Relaxed surfaces of PICd2 (I-42d)

Miller indices refer to the conventional cell with roughly a = 6.3 Å, c = 12.5 Å. A slab's termination, or an adsorbate's site, needn't be the most stable one. Unless it was free, the lattice is the bulk crystal's, which may come from another functional.

A (101) slab (12 Cd, 6 I and 6 P atoms), relaxed in r2SCAN+rVV10 with the first 11 atoms held:
24
Lattice="6.3396 0 0 -3.1698 7.0372 0 0 0 30.1714" pbc="T T F"
I 0 1.377 11.661
Cd 1.585 6.055 12.85
P 3.17 4.182 13.076
Cd 2.124 2.065 13.784
P 0 6.986 14.491
Cd -1.585 5.113 14.718
I 0 2.754 15.906
Cd 4.216 0.638 16.614
I 3.17 5.559 17.321
Cd 1.585 3.2 18.51
P 3.17 1.326 18.736
P 0.264 0.047 6.925
Cd 4.821 1.399 7.802
Cd 2.861 4.986 7.971
Cd 1.496 0.856 8.945
P 3.147 2.753 8.909
I 0.044 5.61 10.186
Cd 4.286 3.521 10.987
Cd -1.039 6.269 19.497
P -0.078 4.083 20.139
Cd 4.758 2.105 20.493
Cd 1.772 4.447 21.683
I -3.098 6.924 21.653
I 3.372 2.689 23.062

A (110) slab (12 Cd, 6 I and 6 P atoms), relaxed in r2SCAN+rVV10:
24
Lattice="7.7182 0 0 -2.5109 7.2983 0 0 0 26.3493" pbc="T T F"
P 6.466 3.494 7.091
I 3.818 0.15 7.642
Cd -0.949 5.785 7.887
Cd 4.429 3.307 8.396
Cd 0.353 2.979 8.9
I 7.644 0.022 9.774
P 2.518 3.695 9.858
Cd 2.233 6.137 10.189
Cd 3.432 2.458 11.81
I 6.356 3.631 11.935
P 3.733 0.022 12.099
Cd -1.11 6.603 12.456
Cd 2.749 6.603 13.894
P 7.592 0.022 14.251
I 2.497 3.631 14.414
Cd -0.427 2.458 14.539
Cd -1.626 6.137 16.161
P 6.377 3.695 16.491
I 3.785 0.022 16.575
Cd 4.212 2.979 17.45
Cd 0.57 3.307 17.954
Cd 2.91 5.785 18.462
I -0.041 0.15 18.707
P 2.607 3.494 19.259

A (102) slab (20 Cd, 10 I and 10 P atoms), relaxed in r2SCAN+rVV10:
40
Lattice="6.3396 0 0 0 17.8511 0 0 0 24.0641" pbc="T T F"
P 3.244 11.354 7.016
P 3.536 6.658 7.255
Cd 2.783 9 7.398
I 3.144 15.692 7.498
I 3.088 2.419 7.653
Cd 1.732 5.323 8.119
Cd 1.696 0.062 8.341
Cd 1.541 12.528 8.25
Cd 4.53 11.561 9.123
I 6.335 8.961 9.612
Cd 4.071 6.954 9.676
Cd 5.197 15.533 9.664
P 6.182 13.281 9.809
I 6.182 4.439 9.949
P 6.173 17.8 9.901
Cd 4.574 1.791 10.231
Cd 1.343 0.284 11.87
P 3.036 6.765 11.927
Cd 2.244 4.443 12.032
I 3.074 11.137 12.03
Cd 0.917 13.368 12.032
I 3.074 15.6 12.034
P 3.036 2.121 12.137
Cd 1.343 8.602 12.194
Cd 4.574 7.095 13.833
I 6.182 4.446 14.115
P 6.173 8.937 14.163
P 6.182 13.455 14.255
Cd 4.071 1.931 14.388
Cd 5.197 11.203 14.4
I 6.335 17.776 14.452
Cd 4.53 15.175 14.941
Cd 1.696 8.824 15.723
Cd 1.541 14.209 15.814
Cd 1.732 3.562 15.945
I 3.088 6.466 16.411
I 3.144 11.045 16.566
Cd 2.783 17.736 16.666
P 3.536 2.227 16.809
P 3.244 15.383 17.048

A (211) slab (16 Cd, 8 I and 8 P atoms), relaxed in r2SCAN+rVV10 with the first 13 atoms held:
32
Lattice="7.7182 0 0 -0.0927 11.8297 0 0 0 25.332" pbc="T T F"
I 7.625 10.131 10.647
Cd 6.172 3.515 10.772
Cd 4.824 11.407 10.758
Cd 4.011 6.606 11.214
P 6.37 5.905 11.338
P 5.115 1.678 12.03
Cd 2.755 2.091 12.611
I 3.766 9.282 12.721
I 2.511 5.055 13.413
Cd 7.427 6.331 13.523
Cd 0.965 10.269 13.537
Cd 6.615 1.53 13.979
P 1.255 0.829 14.104
I 6.254 7.444 7.204
I 5.373 3.052 7.876
Cd 4.25 5.493 8
P 4.008 11.277 8.373
Cd 3.408 8.975 8.623
P 2.543 6.778 9.187
Cd 1.968 0.066 9.376
Cd 0.09 6.81 9.557
I 1.3 2.743 10.017
P 7.625 8.414 14.837
I 6.085 4.281 15.419
Cd 5.388 8.602 15.905
Cd 2.716 1.474 16.034
Cd 1.853 8.075 16.241
I 5.119 11.771 16.155
Cd 0.615 3.727 16.829
Cd 3.493 5.328 17.214
P 3.813 7.738 17.583
P 2.636 3.115 17.927
